Relaxed crystal structures

Ca2B2O5 (P21/c), relaxed in r2SCAN:
{"group": "P2_1/c", "cell": {"a": 3.543, "b": 6.344, "c": 19.254, "beta": 92.43}, "sites": [["Ca", "4e", 0.2136, 0.0535, 0.2893], ["Ca", "4e", 0.2517, 0.1905, 0.562], ["B", "4e", 0.3231, 0.7496, 0.0824], ["B", "4e", 0.3368, 0.5362, 0.3436], ["O", "4e", 0.2123, 0.7369, 0.3521], ["O", "4e", 0.259, 0.6919, 0.0152], ["O", "4e", 0.2659, 0.6117, 0.1349], ["O", "4e", 0.2982, 0.0733, 0.7831], ["O", "4e", 0.4684, 0.5464, 0.5962]]}
